Relaxed structures: Fm-3m KF(100) on Fm-3m NaCl(100)

9 cells of KF(100) on 8 of NaCl(100), with [01-1] along [001]; the film is strained by −0.8% and −0.8% in the plane and +0.5% along its normal. The learned potential PET-MAD placed the film on the substrate, for up to three pairs of terminations. DFT then relaxed up to 6 Å on each side of the interface, with the rest of the substrate held and the rest of the film rigid, and the same atoms of each slab alone.

The interface (56 Cl, 63 F, 63 K and 56 Na atoms), relaxed in r2SCAN+rVV10:
238
Lattice="7.8509 7.8509 0 -7.8509 7.8509 0 0 0 50.4" pbc="T T F"
Cl -1.96 1.96 7.309
Cl -5.885 5.886 7.309
Cl -1.96 5.886 7.309
Cl 1.966 5.886 7.309
Cl -5.885 9.811 7.309
Cl -1.96 9.811 7.309
Cl 1.966 9.811 7.309
Cl -1.96 13.737 7.309
Na -3.922 3.925 7.415
Na 0.003 3.925 7.415
Na 0.003 7.85 7.415
Na 3.929 7.85 7.415
Na -7.848 7.85 7.415
Na -3.922 7.85 7.415
Na -3.922 11.775 7.415
Na 0.003 11.775 7.415
Na -1.952 1.968 10.123
Na -5.877 5.893 10.123
Na -1.952 5.893 10.123
Na 1.974 5.893 10.123
Na -5.877 9.819 10.123
Na -1.952 9.819 10.123
Na 1.974 9.819 10.123
Na -1.952 13.744 10.123
Cl -3.923 3.925 10.154
Cl 0.002 3.925 10.154
Cl -7.848 7.85 10.154
Cl -3.923 7.85 10.154
Cl 0.003 7.85 10.154
Cl 3.928 7.85 10.154
Cl -3.923 11.776 10.154
Cl 0.003 11.776 10.154
Na 0 0 12.921
Cl -1.963 1.963 12.921
Cl 1.963 1.963 12.921
Na -3.925 3.926 12.921
Na 0 3.926 12.921
Na 3.926 3.926 12.921
Cl -5.888 5.888 12.921
Cl -1.963 5.888 12.921
Cl 1.963 5.888 12.921
Cl 5.888 5.888 12.921
Na -3.925 7.851 12.921
Na 0 7.851 12.921
Na 3.925 7.851 12.921
Cl -1.963 9.814 12.921
Cl 1.963 9.814 12.921
Na 0 11.776 12.921
Cl 0 0 15.697
Na -1.963 1.963 15.697
Na 1.963 1.963 15.697
Cl -3.925 3.926 15.697
Cl 0 3.926 15.697
Cl 3.926 3.926 15.697
Na -5.888 5.888 15.697
Na -1.963 5.888 15.697
Na 1.963 5.888 15.697
Na 5.888 5.888 15.697
Cl -3.925 7.851 15.697
Cl 0 7.851 15.697
Cl 3.925 7.851 15.697
Na -1.963 9.814 15.697
Na 1.963 9.814 15.697
Cl 0 11.776 15.697
Na 0 0 18.472
Cl -1.963 1.963 18.472
Cl 1.963 1.963 18.472
Na -3.925 3.926 18.472
Na 0 3.926 18.472
Na 3.926 3.926 18.472
Cl -5.888 5.888 18.472
Cl -1.963 5.888 18.472
Cl 1.963 5.888 18.472
Cl 5.888 5.888 18.472
Na -3.925 7.851 18.472
Na 0 7.851 18.472
Na 3.925 7.851 18.472
Cl -1.963 9.814 18.472
Cl 1.963 9.814 18.472
Na 0 11.776 18.472
Na -5.894 5.906 21.224
Cl 7.849 7.849 21.231
Cl -3.935 7.851 21.232
Cl 0 7.854 21.236
Cl 3.916 7.852 21.238
Na 1.958 9.797 21.229
Cl 0.004 11.778 21.202
Cl 3.912 11.778 21.198
Na -1.946 1.972 21.269
Na 1.957 2.017 21.339
Cl -0.021 3.925 21.31
Na 1.957 5.836 21.346
Na -1.942 5.881 21.27
Na 5.857 5.878 21.274
Na -1.99 9.825 21.272
Cl -3.916 11.776 21.309
Na -3.944 7.839 23.937
Na 0.017 11.779 23.862
Na 3.895 11.781 23.852
Na -0.001 15.69 23.935
Na -0.002 7.865 23.951
Na 3.908 7.865 23.955
Cl 1.955 9.82 24.033
Cl 1.954 13.737 24.027
Cl -2.002 5.911 24.069
Cl -1.94 9.795 24.072
Cl 5.845 9.79 24.067
Cl -1.943 13.757 24.076
Cl 1.953 1.964 24.152
Cl 1.953 5.885 24.16
Na -0.13 3.917 24.431
Na -3.829 11.768 24.432
F -0.616 3.88 26.711
F -3.394 11.73 26.715
K -0.708 1.259 27.142
K -3.303 3.868 27.138
K -0.709 6.489 27.148
K 4.536 6.487 27.149
K -3.314 9.11 27.146
K -0.72 11.722 27.14
K 1.92 3.871 27.171
K -5.936 6.484 27.206
F -3.334 6.508 27.236
F -0.687 9.084 27.231
K 1.915 9.113 27.2
F 4.516 9.082 27.219
F 1.912 11.725 27.225
F -0.688 14.36 27.247
F 1.912 6.498 27.376
F -5.938 9.096 27.364
F -0.719 1.289 29.801
F -3.284 3.868 29.766
K -0.688 3.871 29.797
F 1.913 3.869 29.807
K -3.332 6.503 29.831
F -0.719 6.452 29.806
F 4.542 6.453 29.805
F -3.309 9.14 29.8
K -0.694 9.086 29.831
K 4.52 9.088 29.826
K -3.337 11.723 29.799
F -0.743 11.718 29.771
K 1.911 11.722 29.828
K -0.694 14.352 29.835
F -5.938 6.472 29.86
K 1.912 6.503 29.884
K -5.939 9.088 29.879
F 1.914 9.121 29.856
K -0.705 1.251 32.478
K -3.322 3.868 32.478
F -0.705 3.868 32.478
K 1.912 3.868 32.478
K -5.939 6.485 32.478
F -3.322 6.485 32.478
K -0.705 6.485 32.478
F 1.912 6.485 32.478
K 4.529 6.485 32.478
F -5.939 9.102 32.478
K -3.322 9.102 32.478
F -0.705 9.102 32.478
K 1.912 9.102 32.478
F 4.529 9.102 32.478
F -3.322 11.719 32.478
K -0.705 11.719 32.478
F 1.912 11.719 32.478
F -0.705 14.336 32.478
F -0.705 1.251 35.131
F -3.322 3.868 35.131
K -0.705 3.868 35.131
F 1.912 3.868 35.131
F -5.939 6.485 35.131
K -3.322 6.485 35.131
F -0.705 6.485 35.131
K 1.912 6.485 35.131
F 4.529 6.485 35.131
K -5.939 9.102 35.131
F -3.322 9.102 35.131
K -0.705 9.102 35.131
F 1.912 9.102 35.131
K 4.529 9.102 35.131
K -3.322 11.719 35.131
F -0.705 11.719 35.131
K 1.912 11.719 35.131
K -0.705 14.336 35.131
K -0.705 1.251 37.783
K -3.322 3.868 37.783
F -0.705 3.868 37.783
K 1.912 3.868 37.783
K -5.939 6.485 37.783
F -3.322 6.485 37.783
K -0.705 6.485 37.783
F 1.912 6.485 37.783
K 4.529 6.485 37.783
F -5.939 9.102 37.783
K -3.322 9.102 37.783
F -0.705 9.102 37.783
K 1.912 9.102 37.783
F 4.529 9.102 37.783
F -3.322 11.719 37.783
K -0.705 11.719 37.783
F 1.912 11.719 37.783
F -0.705 14.336 37.783
F -0.702 1.256 40.447
F -3.319 3.873 40.447
K -0.696 3.875 40.436
F 1.915 3.873 40.447
F -5.936 6.49 40.447
K -3.313 6.492 40.436
F -0.702 6.49 40.447
K 1.921 6.492 40.436
F 4.532 6.49 40.447
K -5.93 9.109 40.436
F -3.319 9.107 40.447
K -0.696 9.109 40.436
F 1.915 9.107 40.447
K 4.538 9.109 40.436
K -3.313 11.726 40.436
F -0.702 11.724 40.447
K 1.921 11.726 40.436
K -0.696 14.343 40.436
K -0.706 1.251 43.092
K -3.322 3.868 43.092
F -0.707 3.867 43.069
K 1.911 3.868 43.092
K -5.939 6.485 43.092
F -3.324 6.484 43.069
K -0.706 6.485 43.092
F 1.91 6.484 43.069
K 4.528 6.485 43.092
F -5.941 9.101 43.069
K -3.322 9.102 43.092
F -0.707 9.101 43.069
K 1.911 9.102 43.092
F 4.527 9.101 43.069
F -3.324 11.718 43.069
K -0.706 11.719 43.092
F 1.91 11.718 43.069
F -0.707 14.335 43.069

The strained slab of Fm-3m KF(100) alone (63 F and 63 K atoms), relaxed in r2SCAN+rVV10:
126
Lattice="7.8509 7.8509 0 -7.8509 7.8509 0 0 0 30.24" pbc="T T F"
K -0.707 1.25 7.159
K -3.324 3.867 7.159
F -0.708 3.867 7.176
K 1.91 3.867 7.159
K -5.941 6.484 7.159
F -3.325 6.483 7.176
K -0.707 6.484 7.159
F 1.909 6.483 7.176
K 4.527 6.484 7.159
F -5.942 9.1 7.176
K -3.324 9.101 7.159
F -0.708 9.1 7.176
K 1.91 9.101 7.159
F 4.526 9.1 7.176
F -3.325 11.717 7.176
K -0.707 11.718 7.159
F 1.909 11.717 7.176
F -0.708 14.334 7.176
F -0.708 1.25 9.809
F -3.325 3.867 9.809
K -0.707 3.867 9.816
F 1.909 3.867 9.809
F -5.942 6.484 9.809
K -3.324 6.484 9.816
F -0.708 6.484 9.809
K 1.91 6.484 9.816
F 4.526 6.484 9.809
K -5.941 9.101 9.816
F -3.325 9.101 9.809
K -0.707 9.101 9.816
F 1.909 9.101 9.809
K 4.527 9.101 9.816
K -3.324 11.718 9.816
F -0.708 11.718 9.809
K 1.91 11.718 9.816
K -0.707 14.335 9.816
K -0.707 1.25 12.468
K -3.324 3.867 12.468
F -0.707 3.867 12.468
K 1.91 3.867 12.468
K -5.941 6.484 12.468
F -3.324 6.484 12.468
K -0.707 6.484 12.468
F 1.91 6.484 12.468
K 4.527 6.484 12.468
F -5.941 9.101 12.468
K -3.324 9.101 12.468
F -0.707 9.101 12.468
K 1.91 9.101 12.468
F 4.527 9.101 12.468
F -3.324 11.717 12.468
K -0.707 11.717 12.468
F 1.91 11.717 12.468
F -0.707 14.334 12.468
F -0.707 1.25 15.12
F -3.324 3.867 15.12
K -0.707 3.867 15.12
F 1.91 3.867 15.12
F -5.941 6.484 15.12
K -3.324 6.484 15.12
F -0.707 6.484 15.12
K 1.91 6.484 15.12
F 4.527 6.484 15.12
K -5.941 9.101 15.12
F -3.324 9.101 15.12
K -0.707 9.101 15.12
F 1.91 9.101 15.12
K 4.527 9.101 15.12
K -3.324 11.717 15.12
F -0.707 11.717 15.12
K 1.91 11.717 15.12
K -0.707 14.334 15.12
K -0.707 1.25 17.772
K -3.324 3.867 17.772
F -0.707 3.867 17.772
K 1.91 3.867 17.772
K -5.941 6.484 17.772
F -3.324 6.484 17.772
K -0.707 6.484 17.772
F 1.91 6.484 17.772
K 4.527 6.484 17.772
F -5.941 9.101 17.772
K -3.324 9.101 17.772
F -0.707 9.101 17.772
K 1.91 9.101 17.772
F 4.527 9.101 17.772
F -3.324 11.717 17.772
K -0.707 11.717 17.772
F 1.91 11.717 17.772
F -0.707 14.334 17.772
F -0.704 1.254 20.436
F -3.321 3.871 20.436
K -0.698 3.874 20.426
F 1.913 3.871 20.436
F -5.938 6.488 20.436
K -3.315 6.491 20.426
F -0.704 6.488 20.436
K 1.919 6.491 20.426
F 4.53 6.488 20.436
K -5.932 9.108 20.426
F -3.321 9.105 20.436
K -0.698 9.108 20.426
F 1.913 9.105 20.436
K 4.536 9.108 20.426
K -3.315 11.725 20.426
F -0.704 11.722 20.436
K 1.919 11.725 20.426
K -0.698 14.342 20.426
K -0.707 1.249 23.081
K -3.324 3.866 23.081
F -0.708 3.865 23.058
K 1.91 3.866 23.081
K -5.941 6.483 23.081
F -3.325 6.482 23.058
K -0.707 6.483 23.081
F 1.909 6.482 23.058
K 4.527 6.483 23.081
F -5.942 9.099 23.058
K -3.324 9.1 23.081
F -0.708 9.099 23.058
K 1.91 9.1 23.081
F 4.526 9.099 23.058
F -3.325 11.716 23.058
K -0.707 11.717 23.081
F 1.909 11.716 23.058
F -0.708 14.333 23.058
